Relaxed surfaces of Mg3In2Cl8 (P63mc)

Miller indices refer to the conventional cell with roughly a = 7.3 Å, c = 15.1 Å. A slab's termination, or an adsorbate's site, needn't be the most stable one. Unless it was free, the lattice is the bulk crystal's, which may come from another functional.

A (0001) slab (16 Cl, 4 In and 6 Mg atoms), relaxed in r2SCAN+rVV10 with the first 10 atoms held:
26
Lattice="7.3056 0 0 -3.6528 6.3269 0 0 0 28.7575" pbc="T T F"
Cl 0 2.184 12.046
Cl -1.761 5.235 12.046
Cl 1.761 5.235 12.046
Cl 3.653 2.109 12.093
In 0 0 13.987
In 0 4.218 14.77
Cl 3.653 2.109 16.874
Cl 0 2.176 16.888
Cl -1.769 5.239 16.888
Cl 1.769 5.239 16.888
In 3.653 2.109 7.321
Cl 1.902 1.098 9.268
Cl 5.404 1.098 9.268
Cl 3.653 4.131 9.268
Cl 0 4.218 9.288
Mg 3.653 0.009 10.674
Mg 1.834 3.159 10.674
Mg 5.472 3.159 10.674
Mg -1.818 3.168 18.275
Mg 1.818 3.168 18.275
Mg 0 6.317 18.275
Cl 1.909 1.102 19.662
Cl 5.397 1.102 19.662
Cl 3.653 4.123 19.662
Cl 0 4.218 19.675
In 0 0 21.405

A (10-10) slab (32 Cl, 8 In and 12 Mg atoms), relaxed in r2SCAN+rVV10 with the first 22 atoms held:
52
Lattice="7.3056 0 0 0 15.2006 0 0 0 29.1027" pbc="T T F"
Cl 1.761 8.975 12.48
Cl 5.545 8.975 12.48
Cl 1.769 13.816 12.476
Cl 5.537 13.816 12.476
Cl 0 1.421 13.497
Cl 0 6.202 13.497
In 0 11.699 13.497
Cl 3.653 1.374 13.572
Cl 3.653 6.216 13.563
Mg 1.816 15.191 14.545
Mg 5.49 15.191 14.545
Mg 1.837 7.59 14.558
Mg 5.468 7.59 14.558
Cl 0 8.975 15.53
Cl 0 13.816 15.539
In 3.653 4.098 15.606
Cl 3.653 9.022 15.606
Cl 3.653 13.802 15.606
Cl 1.892 1.374 16.623
Cl 5.414 1.374 16.623
Cl 1.884 6.216 16.627
Cl 5.422 6.216 16.627
Cl 0 6.459 6.993
Cl 3.653 5.98 7.254
Mg 1.865 7.185 8.354
Mg 5.44 7.185 8.354
Cl 3.653 8.874 8.796
In 0 3.391 9.012
Cl 0 8.802 9.301
Cl 1.685 1.295 10.179
Cl 5.621 1.295 10.179
Cl 1.72 5.963 10.392
Cl 5.585 5.963 10.392
In 3.653 10.66 11.117
In 3.653 3.17 11.269
Mg 0 7.465 11.373
Mg 0 0.128 11.483
Mg 3.653 7.728 17.619
Mg 3.653 15.066 17.73
In 0 10.77 17.834
In 0 3.06 17.986
Cl 1.932 13.563 18.711
Cl 5.373 13.563 18.711
Cl 1.968 8.895 18.924
Cl 5.338 8.895 18.924
Cl 3.653 1.202 19.802
In 3.653 10.992 20.091
Cl 0 1.274 20.307
Mg 1.788 14.786 20.749
Mg 5.518 14.786 20.749
Cl 0 13.58 21.849
Cl 3.653 14.06 22.11

A (10-11) slab (32 Cl, 8 In and 12 Mg atoms), relaxed in r2SCAN+rVV10 with the first 21 atoms held:
52
Lattice="7.3056 0 0 3.6528 16.4647 0 0 0 26.1489" pbc="T T F"
Cl 3.653 14.535 11.174
Cl 7.306 14.463 11.226
Mg 7.306 4.581 11.586
Mg 5.468 12.811 11.592
Mg 9.143 12.811 11.592
Cl 7.306 11.122 12.038
Cl 3.653 11.16 11.981
In 3.653 7.646 12.875
Cl 7.306 2.484 13.011
Cl 3.653 2.472 13.078
Cl 1.761 5.435 13.138
Cl 5.545 5.435 13.138
Cl 5.545 13.291 14.042
Cl 9.067 13.291 14.042
In 7.306 16.196 14.15
Mg 1.837 3.358 14.524
Mg 5.468 3.358 14.524
Mg 7.306 11.588 14.53
Cl 5.537 9.906 14.994
Cl 9.074 9.906 14.994
In 7.306 7.559 15.123
Cl 3.653 5.144 7.21
Cl 7.306 5.511 7.197
In 7.306 1.861 7.792
Cl 5.345 15.937 8.152
Cl 9.267 15.937 8.152
Mg 1.856 5.597 8.753
Mg 5.449 5.597 8.753
Mg 3.653 14.345 8.806
In 3.653 10.284 9.137
Cl 5.374 12.507 9.07
Cl 9.238 12.507 9.07
In 3.653 0.68 9.988
Cl 1.706 3.595 10.027
Cl 5.6 3.595 10.027
Cl 3.653 6.83 10.014
Cl 7.306 6.679 10.255
Cl 1.934 1.273 15.893
Cl 5.371 1.273 15.893
Cl 7.306 4.27 15.924
In 3.653 14.694 15.885
Cl 3.653 4.338 15.999
Cl 7.306 12.124 17.001
Mg 5.424 10.379 17.353
Mg 9.187 10.379 17.353
Mg 3.653 2.369 17.499
Cl 3.653 12.118 17.465
Cl 3.653 8.88 17.997
Cl 7.306 9.02 18.109
Cl 1.889 2.588 19.035
Cl 5.417 2.588 19.035
In 7.306 4.54 18.974

A (11-22) slab (64 Cl, 16 In and 24 Mg atoms), relaxed in r2SCAN+rVV10 with the first 46 atoms held:
104
Lattice="12.6538 0 0 0 16.865 0 0 0 28.7111" pbc="T T F"
Cl 11.562 5.744 11.546
Cl 7.419 14.176 11.546
Cl 5.235 5.687 11.664
Cl 1.092 14.12 11.664
Cl 4.218 2.425 12.05
Cl 10.478 2.438 12.057
Cl 2.109 10.858 12.05
Cl 8.502 10.87 12.057
Mg 6.339 3.677 12.652
Mg 12.641 12.109 12.652
Cl 2.184 4.924 13.251
Cl 8.436 4.967 13.272
Cl 4.143 13.357 13.251
Cl 10.545 13.399 13.272
Cl 7.415 1.672 13.651
Cl 11.566 10.104 13.651
Cl 1.088 1.622 13.755
Cl 5.239 10.054 13.755
In 0 6.674 14.092
In 6.327 15.106 14.092
Mg 3.157 2.881 14.308
Mg 9.484 2.89 14.288
Mg 3.17 11.313 14.308
Mg 9.497 11.323 14.288
In 4.218 7.379 14.431
In 2.109 15.812 14.431
Cl 5.235 4.161 14.839
Cl 1.092 12.594 14.839
Cl 11.562 4.105 14.956
Cl 7.419 12.537 14.956
Cl 10.545 0.843 15.343
Cl 4.151 0.856 15.349
Cl 2.176 9.288 15.349
Cl 8.436 9.276 15.343
Mg 0.012 2.094 15.944
Mg 6.314 10.527 15.944
Cl 8.511 3.342 16.544
Cl 10.469 11.774 16.544
Cl 2.109 3.384 16.564
Cl 4.218 11.817 16.564
Cl 1.088 0.089 16.943
Cl 5.239 8.522 16.943
Cl 7.415 0.039 17.047
Cl 11.566 8.472 17.047
In 6.327 5.091 17.385
In 0 13.524 17.385
In 2.075 2.719 7.301
Cl 0.903 5.797 7.337
In 4.252 11.151 7.301
Cl 5.424 14.23 7.337
Cl 4.353 8.243 7.901
Cl 1.974 16.675 7.901
Mg 2.968 6.472 8.298
Mg 3.359 14.905 8.298
Cl 4.122 4.435 8.637
Cl 2.205 12.868 8.637
Cl 10.623 4.093 8.797
Cl 8.358 12.525 8.797
Mg 12.622 5.12 9.518
Mg 6.358 13.552 9.518
Cl 1.299 3.187 10.067
Cl 8.487 6.732 10.126
Cl 5.028 11.62 10.067
Cl 10.494 15.165 10.126
Cl 7.377 3.305 10.426
Cl 1.964 6.642 10.423
Cl 11.604 11.738 10.426
Cl 4.363 15.074 10.423
In 6.354 8.303 10.774
In 12.626 16.736 10.774
Mg 9.42 4.586 10.91
Mg 9.561 13.019 10.91
In 8.385 0.67 11.031
In 10.596 9.103 11.031
Mg 3.21 4.476 11.061
Mg 3.116 12.909 11.061
Mg 9.478 1.298 17.532
Mg 9.503 9.73 17.532
Mg 3.108 1.286 17.771
Mg 3.219 9.719 17.771
In 10.892 5.629 17.9
In 8.089 14.062 17.9
Cl 11.543 2.507 18.146
Cl 7.438 10.939 18.146
Cl 5.138 2.627 18.486
Cl 1.189 11.06 18.486
Cl 8.624 7.635 18.63
Cl 2.012 7.738 18.601
Cl 10.356 16.068 18.63
Cl 4.315 16.17 18.601
Mg 6.259 0.575 19.063
Mg 0.068 9.007 19.063
Cl 8.376 2.007 19.719
Cl 10.604 10.439 19.719
Cl 2.063 1.697 19.938
Cl 4.264 10.13 19.938
Mg 9.401 0.044 20.642
Cl 11.69 7.386 20.648
Mg 9.58 8.476 20.642
Cl 7.29 15.818 20.648
In 12.596 2.887 20.972
In 6.385 11.319 20.972
Cl 11.093 0.566 22.049
Cl 7.888 8.999 22.049

A (11-22) slab (64 Cl, 16 In and 24 Mg atoms), relaxed in r2SCAN+rVV10 with the first 40 atoms held:
104
Lattice="12.6538 0 0 0 16.865 0 0 0 27.5153" pbc="T T F"
Cl 8.511 3.342 11.663
Cl 2.109 3.384 11.684
Cl 4.218 11.817 11.684
Cl 10.469 11.774 11.663
Cl 1.088 0.089 12.063
Cl 5.239 8.522 12.063
Cl 7.415 0.039 12.166
Cl 11.566 8.472 12.166
In 6.327 5.091 12.504
In 0 13.524 12.504
Mg 3.157 1.308 12.7
Mg 9.484 1.298 12.72
Mg 3.17 9.74 12.7
Mg 9.497 9.731 12.72
In 10.545 5.797 12.843
In 8.436 14.23 12.843
Cl 11.562 2.579 13.251
Cl 7.419 11.012 13.251
Cl 5.235 2.522 13.368
Cl 1.092 10.955 13.368
Cl 2.109 7.693 13.755
Cl 8.502 7.706 13.761
Cl 4.218 16.126 13.755
Cl 10.478 16.138 13.761
Mg 6.339 0.512 14.356
Mg 12.641 8.944 14.356
Cl 2.184 1.76 14.956
Cl 8.436 1.802 14.976
Cl 4.143 10.192 14.956
Cl 10.545 10.234 14.976
Cl 11.566 6.94 15.355
Cl 7.415 15.372 15.355
Cl 5.239 6.89 15.459
Cl 1.088 15.322 15.459
In 0 3.509 15.796
In 6.327 11.941 15.796
Mg 3.17 8.149 16.012
Mg 9.497 8.158 15.992
Mg 3.157 16.581 16.012
Mg 9.484 16.59 15.992
Cl 4.396 2.547 7.243
Cl 1.931 10.979 7.243
Cl 8.283 4.542 8.176
Cl 10.698 12.975 8.176
Mg 6.397 3.111 8.279
Mg 12.583 11.543 8.279
Cl 7.807 1.26 8.571
Cl 2.257 5.214 8.609
Cl 11.173 9.692 8.571
Cl 4.07 13.646 8.609
Cl 1.054 1.764 8.805
Cl 5.273 10.196 8.805
Mg 3.088 3.02 9.306
Mg 3.239 11.453 9.306
In 0.15 6.787 9.421
In 4.473 7.478 9.381
In 6.177 15.219 9.421
In 1.854 15.91 9.381
Mg 9.432 2.839 9.493
Mg 9.549 11.272 9.493
Cl 11.489 4.046 9.9
Cl 7.492 12.478 9.9
Cl 5.226 4.096 10.106
Cl 1.101 12.529 10.106
Cl 4.042 0.794 10.391
Cl 2.285 9.227 10.391
Cl 10.595 0.834 10.48
Cl 8.386 9.267 10.48
Mg 0.027 2.128 11.054
Mg 6.3 10.56 11.054
In 4.26 4.092 16.067
In 2.067 12.524 16.067
Cl 5.226 1.007 16.569
Cl 8.321 5.936 16.602
Cl 1.101 9.439 16.569
Cl 10.659 14.369 16.602
Cl 11.498 0.903 16.855
Cl 2.069 6.118 16.933
Cl 7.483 9.336 16.855
Cl 4.258 14.55 16.933
Mg 6.374 7.193 17.662
Mg 12.607 15.625 17.662
Cl 2.061 0.157 18.265
Cl 10.444 8.157 18.309
Cl 4.266 8.589 18.265
Cl 8.537 16.59 18.309
Cl 11.48 4.759 18.66
Cl 5.007 5.206 18.73
Cl 7.5 13.191 18.66
Cl 1.32 13.638 18.73
Mg 9.334 5.772 18.795
Mg 9.647 14.204 18.795
Mg 3.116 6.585 19.007
Mg 3.211 15.017 19.007
Cl 8.343 3.619 19.394
Cl 10.638 12.051 19.394
In 6.228 1.039 19.457
In 0.099 9.472 19.457
In 10.7 2.242 19.758
Cl 7.573 7.129 19.764
In 8.281 10.674 19.758
Cl 11.407 15.562 19.764
Cl 1.579 7.091 20.579
Cl 4.748 15.524 20.579

A (21-30) slab (80 Cl, 20 In and 30 Mg atoms), relaxed in r2SCAN+rVV10 with the first 74 atoms held:
130
Lattice="15.2006 0 0 0 19.3289 0 0 0 29.3593" pbc="T T F"
In 4.098 5.523 11.491
Cl 9.022 5.523 11.491
Cl 13.802 5.523 11.491
Cl 8.975 15.236 11.548
Cl 13.816 15.231 11.542
Cl 1.374 3.526 11.876
Cl 6.216 3.517 11.877
Cl 1.374 13.091 11.961
Cl 6.216 13.094 11.953
In 3.315 1.381 12.288
In 10.916 1.381 12.288
Mg 15.191 11.037 12.279
Mg 7.59 11.053 12.298
Cl 8.975 8.999 12.616
Cl 13.816 8.996 12.624
Cl 8.975 18.565 12.701
Cl 13.816 18.573 12.699
Cl 1.374 6.854 13.028
Cl 6.216 6.86 13.035
Cl 1.421 16.568 13.085
Cl 6.202 16.568 13.085
In 11.699 16.568 13.085
Mg 7.59 4.836 13.472
Mg 15.191 4.828 13.496
Mg 7.59 14.484 13.486
Mg 15.191 14.509 13.482
Cl 8.975 2.811 13.94
Cl 13.816 2.805 13.933
In 4.098 12.426 13.883
Cl 9.022 12.426 13.883
Cl 13.802 12.426 13.883
Cl 6.216 0.669 14.344
Cl 1.374 10.429 14.267
Cl 6.216 10.42 14.269
Cl 1.374 0.666 14.352
In 3.315 8.284 14.68
In 10.916 8.284 14.68
Mg 15.191 17.94 14.67
Mg 7.59 17.956 14.689
Cl 8.975 15.902 15.007
Cl 13.816 15.899 15.015
Cl 8.975 6.139 15.092
Cl 13.816 6.148 15.091
Cl 1.374 13.757 15.42
Cl 6.216 13.763 15.426
Cl 1.421 4.142 15.477
Cl 6.202 4.142 15.477
In 11.699 4.142 15.477
Mg 7.59 2.059 15.878
Mg 15.191 2.083 15.873
Mg 7.59 11.739 15.864
Mg 15.191 11.731 15.887
In 4.098 0 16.274
Cl 9.022 0 16.274
Cl 13.802 0 16.274
Cl 8.975 9.714 16.331
Cl 13.816 9.708 16.324
Cl 1.374 7.569 16.744
Cl 6.216 7.572 16.735
Cl 1.374 17.332 16.658
Cl 6.216 17.323 16.66
Mg 7.59 5.531 17.08
Mg 15.191 5.514 17.062
In 3.315 15.187 17.071
In 10.916 15.187 17.071
Cl 8.975 3.476 17.398
Cl 13.816 3.473 17.407
Cl 8.975 13.042 17.484
Cl 13.816 13.051 17.482
Cl 1.374 1.331 17.811
Cl 6.216 1.337 17.818
Cl 1.421 11.045 17.868
Cl 6.202 11.045 17.868
In 11.699 11.045 17.868
Cl 6.919 18.8 6.916
Cl 8.937 14.988 7.158
Cl 1.332 11.767 7.767
Mg 7.738 16.801 7.854
Cl 6.4 2.832 8.28
Mg 7.498 0.785 8.891
Cl 14.505 8.1 8.931
In 3.328 17.986 8.875
Mg 0.195 10.273 9.067
Cl 9.132 18.089 9.349
Cl 6.597 6.26 9.375
In 10.573 14.077 9.392
Cl 1.335 15.969 9.415
Cl 6.174 16.038 9.445
In 2.936 13.443 9.467
Cl 9.193 2.258 9.945
Mg 7.555 4.098 9.959
Cl 13.778 11.548 10.271
In 11.333 9.624 10.517
Cl 9.413 11.679 10.487
Cl 1.368 19.176 10.521
Cl 6.117 19.268 10.634
Cl 6.394 9.654 10.659
Cl 1.573 9.646 10.913
Mg 7.523 17.277 11.13
Mg 15.017 7.513 11.249
Mg 7.483 7.61 11.181
Mg 0.139 17.195 11.174
Mg 7.416 9.054 18.111
Mg 15.084 8.958 18.178
Mg 15.123 18.619 18.229
Mg 7.74 18.702 18.185
Cl 9.173 6.922 18.446
Cl 13.995 6.913 18.7
Cl 13.717 16.629 18.726
In 3.733 6.944 18.842
Cl 8.968 16.721 18.838
Cl 1.813 4.888 18.872
Cl 6.177 5.02 19.089
Mg 15.155 12.47 19.4
Cl 1.593 14.31 19.414
Cl 13.774 0.53 19.914
Cl 8.936 0.598 19.945
In 10.536 3.124 19.892
In 2.972 2.491 19.967
Cl 14.197 10.308 19.984
Cl 1.532 17.807 20.01
Mg 7.795 6.294 20.292
Cl 6.904 8.468 20.428
Mg 15.098 15.783 20.468
In 10.928 17.911 20.484
Cl 14 13.736 21.079
Mg 0.138 19.096 21.505
Cl 8.932 4.801 21.592
Cl 1.337 1.579 22.201
Cl 14.519 17.097 22.443

A (21-31) slab (80 Cl, 20 In and 30 Mg atoms), relaxed in r2SCAN+rVV10 with the first 64 atoms held:
130
Lattice="16.865 0 0 -7.9117 17.6355 0 0 0 28.5428" pbc="T T F"
In 5.797 13.193 11.503
Cl 6.94 15.904 11.451
In 1.406 2.144 11.775
Cl 3.204 5.292 11.82
Cl 4.967 8.281 11.875
Cl -0.727 14.026 11.895
Cl 0.94 17.121 11.924
Cl -2.689 6.306 12.205
Cl -6.631 15.184 12.268
Mg 1.298 12.697 12.449
Mg 9.731 12.702 12.437
Mg 13.691 3.868 12.451
Cl 9.276 10.214 12.618
Cl 13.219 1.438 12.67
In 8.256 5.217 12.956
Cl 1.672 8.268 12.964
Cl 3.342 11.362 12.978
Cl -2.322 17.117 13.011
Cl 7.326 2.449 13.063
Cl 12.537 9.489 13.428
Cl 16.521 0.575 13.513
In -2.635 12.437 13.472
Mg 3.677 6.95 13.609
Mg -0.275 15.752 13.623
Mg 8.158 15.757 13.612
Cl 7.706 13.317 13.739
Cl 11.687 4.415 13.813
In 10.544 1.704 13.866
In -1.759 8.29 14.138
Cl 0.039 11.438 14.182
Cl 1.802 14.427 14.237
Cl 4.02 2.536 14.257
Cl 5.687 5.632 14.286
Cl 14.982 3.695 14.631
Cl 11.012 12.452 14.567
Mg 6.045 1.208 14.811
Mg 14.478 1.212 14.8
Mg 10.527 10.014 14.814
Cl 10.054 7.585 15.032
Cl 6.111 16.36 14.98
In 5.091 11.363 15.319
Cl -1.493 14.415 15.326
Cl 0.177 17.508 15.34
Cl 2.425 5.628 15.374
Cl 4.161 8.595 15.425
In 2.112 0.947 15.834
Cl 9.373 15.635 15.79
Cl 13.357 6.722 15.875
Mg 4.472 4.263 15.985
Mg 12.905 4.267 15.974
Mg 0.512 13.096 15.972
Cl 12.453 1.827 16.101
In 7.379 7.85 16.228
Cl 8.522 10.561 16.176
In -4.924 14.436 16.5
Cl -3.125 17.585 16.545
Cl 6.549 2.938 16.599
Cl 0.856 8.683 16.619
Cl 2.522 11.778 16.648
Cl 15.759 0.963 16.929
Cl 11.817 9.841 16.993
Mg 2.881 7.354 17.174
Mg 11.313 7.359 17.162
Mg 7.362 16.161 17.176
Cl 6.225 2.252 7.018
Cl -3.673 11.198 7.111
Cl 1.635 17.199 7.531
Cl 12.275 6.969 7.878
Mg 7.657 0.686 8.072
Mg 12.413 9.351 8.149
Cl 4.181 4.996 8.309
In 3.021 0.054 8.437
In 9.305 7 8.674
Cl -5.743 14.987 8.742
Cl 10.227 9.752 8.995
Mg 5.913 3.509 9.075
In -3.286 13.389 9.088
Cl 2.857 8.207 9.362
Cl -1.627 16.904 9.384
Cl 0.44 0.12 9.664
Cl 8.136 2.344 9.775
Mg 4.405 6.525 10.149
In 3.191 16.669 10.073
Cl -3.356 8.998 10.235
Cl 8.557 13.042 10.226
Mg 9.115 15.425 10.18
Cl 12.484 4.175 10.279
Cl 6.713 5.55 10.334
Mg 12.733 6.503 10.298
Cl 4.777 2.103 10.601
Cl 0.901 10.984 10.7
In 0.448 6.257 10.854
Cl 2.767 14.055 10.863
Cl -5.085 12.061 11.105
Cl 10.629 7.223 11.228
Mg 6.791 0.787 11.295
Cl -0.885 3.637 11.257
Mg 2.728 9.622 11.343
Mg 11.298 9.668 11.315
Cl 6.798 13.734 17.39
Cl 11.066 5.01 17.459
Cl 3.241 2.879 17.667
Cl 4.883 6.012 17.735
Cl 1.41 14.875 17.669
Cl -0.621 11.856 17.774
In 9.341 0.151 17.992
Cl 14.593 4.322 18.039
Mg 1.18 10.386 18.193
In -1.409 6.957 18.35
Mg 9.655 10.461 18.295
Mg 5.369 1.702 18.365
Cl 10.4 12.769 18.591
Cl 5.375 16.605 18.636
Cl 9.627 8.076 18.744
Cl 3.49 9.18 18.798
In 3.743 13.912 18.759
Cl 1.486 6.174 18.91
Cl 6.911 0.112 19.19
Cl 8.87 15.911 19.158
In -0.363 2.555 19.307
Mg 8.124 13.378 19.343
Cl 7.817 11.028 19.727
Cl 5.339 3.071 20.326
Mg 2.253 7.877 20.405
Cl 0.537 9.503 20.374
Mg 6.901 16.46 20.45
In 5.989 5.681 20.565
Cl 6.794 14.229 21.202
Cl 15.071 0.923 21.283
Cl 3.603 6.847 21.9

A (20-21) slab (64 Cl, 16 In and 24 Mg atoms), relaxed in r2SCAN+rVV10 with the first 61 atoms held:
104
Lattice="7.3056 0 0 3.6528 31.0525 0 0 0 30.3416" pbc="T T F"
Mg 7.306 6.145 11.57
Mg 5.49 21.667 11.588
Mg 9.121 21.667 11.588
In 7.306 18.035 11.903
In 3.653 9.398 12.26
Cl 5.545 15.161 12.344
Cl 9.067 15.161 12.344
Cl 3.653 30.725 12.39
Cl 7.306 30.664 12.454
Cl 3.653 22.824 12.823
Cl 1.761 7.275 12.934
Cl 5.545 7.275 12.934
Cl 7.306 22.855 12.906
Mg 7.306 13.58 13.143
Mg 5.468 29.111 13.125
Mg 9.143 29.111 13.125
Cl 5.537 19.9 13.334
Cl 9.074 19.9 13.334
Cl 3.653 4.353 13.432
Cl 7.306 4.353 13.364
In 3.653 16.838 13.808
Cl 3.653 27.562 13.818
Cl 1.769 12.016 13.916
Cl 5.537 12.016 13.916
Cl 7.306 27.535 13.88
In 7.306 9.735 14.484
Mg 1.837 5.496 14.685
Mg 5.468 5.496 14.685
Mg 7.306 21.026 14.667
In 3.653 1.864 15
In 3.653 24.279 15.357
Cl 5.545 30.042 15.441
Cl 9.067 30.042 15.441
Cl 7.306 14.555 15.487
Cl 3.653 14.493 15.551
Cl 7.306 6.653 15.92
Cl 3.653 6.684 16.003
Cl 5.545 22.157 16.031
Cl 9.067 22.157 16.031
Mg 1.816 12.94 16.222
Mg 5.49 12.94 16.222
Mg 7.306 28.462 16.24
Cl 1.884 3.729 16.431
Cl 5.422 3.729 16.431
Cl 3.653 19.235 16.529
Cl 7.306 19.235 16.461
In 7.306 0.668 16.905
Cl 7.306 11.392 16.915
Cl 3.653 11.364 16.977
Cl 5.537 26.898 17.013
Cl 9.074 26.898 17.013
In 7.306 24.616 17.581
Mg 3.653 4.856 17.764
Mg 5.468 20.378 17.783
Mg 9.143 20.378 17.783
In 3.653 16.746 18.097
In 7.306 8.108 18.454
Cl 1.892 13.872 18.538
Cl 5.414 13.872 18.538
Cl 3.653 29.375 18.648
Cl 7.306 29.436 18.584
Cl 7.306 6.16 7.12
Cl 3.653 5.762 7.216
In 7.306 2.897 8.389
Mg 1.875 6.626 8.601
Mg 5.431 6.626 8.601
Cl 1.697 0.448 9.14
Cl 5.609 0.448 9.14
Cl 3.653 8.12 9.509
Cl 7.306 7.938 9.87
Cl 3.653 21.106 10.115
Cl 7.306 21.101 10.115
Mg 3.653 30.095 10.089
Cl 1.71 4.886 10.24
Cl 5.596 4.886 10.24
In 3.653 1.962 10.63
Cl 5.368 28.317 10.721
Cl 9.243 28.317 10.721
In 3.653 26.16 11.223
Cl 7.306 21.579 18.96
Cl 3.653 21.661 19.017
Cl 1.955 5.847 19.183
Cl 5.35 5.847 19.183
Mg 5.439 27.765 19.238
Mg 9.173 27.765 19.238
Mg 3.653 12.192 19.307
Cl 5.37 18.635 19.527
Cl 9.241 18.635 19.527
Cl 1.939 10.467 19.923
Cl 5.367 10.467 19.923
In 7.306 15.28 20.238
Cl 7.306 26.577 20.243
Cl 3.653 26.567 20.303
In 3.653 7.626 20.764
Mg 3.653 20 20.869
Cl 3.653 12.997 21.621
In 7.306 22.428 21.908
Cl 7.306 12.956 22.104
Mg 1.783 11.22 22.184
Mg 5.522 11.22 22.184
Cl 5.406 20.558 22.344
Cl 9.205 20.558 22.344
Cl 7.306 9.785 22.97
Cl 3.653 10.196 23.337

A (11-20) slab (48 Cl, 12 In and 18 Mg atoms), relaxed in r2SCAN+rVV10 with the first 38 atoms held:
78
Lattice="12.6538 0 0 0 15.2006 0 0 0 25.4291" pbc="T T F"
Cl 1.092 1.374 10.823
Cl 1.088 6.216 10.83
Cl 11.562 8.975 10.823
Cl 11.566 13.816 10.83
Cl 7.415 6.216 10.946
Mg 3.157 7.59 10.877
Mg 9.484 7.59 10.899
Cl 5.239 13.816 10.946
Mg 3.17 15.191 10.899
Mg 9.497 15.191 10.877
Cl 7.419 1.374 10.953
Cl 5.235 8.975 10.953
Cl 4.218 1.421 12.715
Cl 10.469 1.374 12.715
In 0 3.315 12.715
In 8.436 4.098 12.715
Cl 4.218 6.202 12.715
Cl 10.478 6.216 12.715
Mg 6.339 7.59 12.715
Cl 2.184 8.975 12.715
Cl 8.436 9.022 12.715
In 0 10.916 12.715
In 4.218 11.699 12.715
Cl 2.176 13.816 12.715
Cl 8.436 13.802 12.715
Mg 6.314 15.191 12.715
Cl 7.419 1.374 14.476
Cl 7.415 6.216 14.483
Mg 9.484 7.59 14.53
Cl 5.235 8.975 14.476
Cl 5.239 13.816 14.483
Mg 3.17 15.191 14.53
Cl 1.092 1.374 14.606
Cl 1.088 6.216 14.599
Mg 3.157 7.59 14.552
Cl 11.562 8.975 14.606
Cl 11.566 13.816 14.599
Mg 9.497 15.191 14.552
Cl 7.936 1.362 6.579
Cl 4.718 8.963 6.579
Cl 0.918 6.902 7.017
Cl 11.736 14.502 7.017
Mg 9.62 0.196 7.559
Mg 3.034 7.796 7.559
In 6.706 3.072 8.644
In 5.948 10.673 8.644
In 2.114 3.705 8.861
In 10.54 11.305 8.861
Cl 4.03 6.176 8.995
Cl 10.509 6.375 9.022
Cl 8.624 13.776 8.995
Cl 2.144 13.976 9.022
Cl 4.146 1.842 9.246
Mg 12.61 7.446 9.19
Cl 8.508 9.442 9.246
Mg 0.044 15.046 9.19
Cl 10.629 1.563 9.259
Cl 2.025 9.163 9.259
Cl 10.629 1.563 16.17
Cl 4.146 1.842 16.183
Mg 12.61 7.446 16.239
Cl 2.025 9.163 16.17
Cl 8.508 9.442 16.183
Mg 0.044 15.046 16.239
Cl 4.03 6.176 16.434
Cl 10.509 6.375 16.407
Cl 8.624 13.776 16.434
Cl 2.144 13.976 16.407
In 2.114 3.705 16.568
In 10.54 11.305 16.568
In 6.706 3.072 16.785
In 5.948 10.673 16.785
Mg 9.62 0.196 17.87
Mg 3.034 7.796 17.87
Cl 0.918 6.902 18.412
Cl 11.736 14.502 18.412
Cl 7.936 1.362 18.85
Cl 4.718 8.963 18.85

A (11-21) slab (48 Cl, 12 In and 18 Mg atoms), relaxed in r2SCAN+rVV10 with the first 33 atoms held:
78
Lattice="12.6538 0 0 6.3269 15.6333 0 0 0 27.423" pbc="T T F"
Cl 7.419 0.041 11.374
In 6.327 9.76 11.764
In 10.545 10.521 11.947
Cl 13.742 4.777 12.385
Cl 8.502 12.58 12.442
Cl 14.763 12.567 12.438
Cl 7.415 4.75 12.498
Mg 3.157 6.103 12.752
Mg 9.484 6.098 12.773
Mg 12.641 13.917 12.763
Cl 11.562 7.461 13.023
Cl 5.235 7.431 13.15
Cl 10.545 15.308 13.097
Cl 16.796 15.263 13.086
In 12.654 1.517 13.54
In 8.436 2.278 13.723
Cl 4.218 4.323 14.214
Cl 10.478 4.337 14.217
Cl 11.566 12.167 14.161
Cl 5.239 12.14 14.273
Mg 6.339 5.673 14.538
Mg 9.497 13.492 14.528
Mg 15.823 13.487 14.549
Cl 13.746 14.851 14.798
Cl 14.838 7.019 14.862
Cl 8.436 7.065 14.873
Cl 7.419 14.821 14.925
In 12.654 8.906 15.315
In 4.218 9.668 15.498
Cl 7.415 3.924 15.937
Cl 13.742 3.897 16.049
Cl 8.436 11.713 15.99
Cl 14.829 11.727 15.993
Cl 18.046 14.79 7.14
Cl 7.998 1.378 7.225
In 17.098 11.703 7.906
Mg 15.928 15.566 7.899
Cl 14.935 13.596 8.781
Cl 13.521 6.48 8.875
Cl 4.414 8.877 8.881
Cl 8.408 13.731 8.905
Mg 6.341 14.751 9.42
Mg 15.598 7.29 9.631
In 6.748 2.415 9.708
Cl 4.192 1.036 9.821
In 2.132 2.999 9.826
Cl 10.643 0.692 9.913
Cl 4.039 5.365 10.516
Cl 17.808 12.956 10.476
Cl 10.522 5.281 10.674
Cl 11.585 13.098 10.673
Mg 9.611 14.495 10.906
Mg 15.782 14.347 11.047
Mg 12.557 6.379 11.118
Cl 1.166 0.313 11.197
Cl 8.464 8.132 11.528
Cl 14.648 8.074 11.652
Mg 6.428 12.946 16.151
Mg 3.155 5.237 16.261
Mg 9.422 5.287 16.475
Cl 16.983 14.584 16.512
Cl 5.196 6.585 16.574
Cl 10.396 14.822 16.568
Cl 11.497 6.745 16.882
In 6.535 0.273 17.45
In 2.002 1.254 17.433
Cl 10.622 3.548 17.736
Cl 4.042 3.384 17.755
Mg 15.901 12.888 17.814
Mg 12.59 4.838 17.911
Cl 5.311 11.715 17.979
Cl 14.725 6.384 18.242
Cl 8.406 6.194 18.502
Cl 14.237 13.754 19.065
In 6.247 7.52 19.239
Mg 3.08 4.648 19.555
Cl 13.621 3.624 19.812
Cl 4.792 5.437 20.802
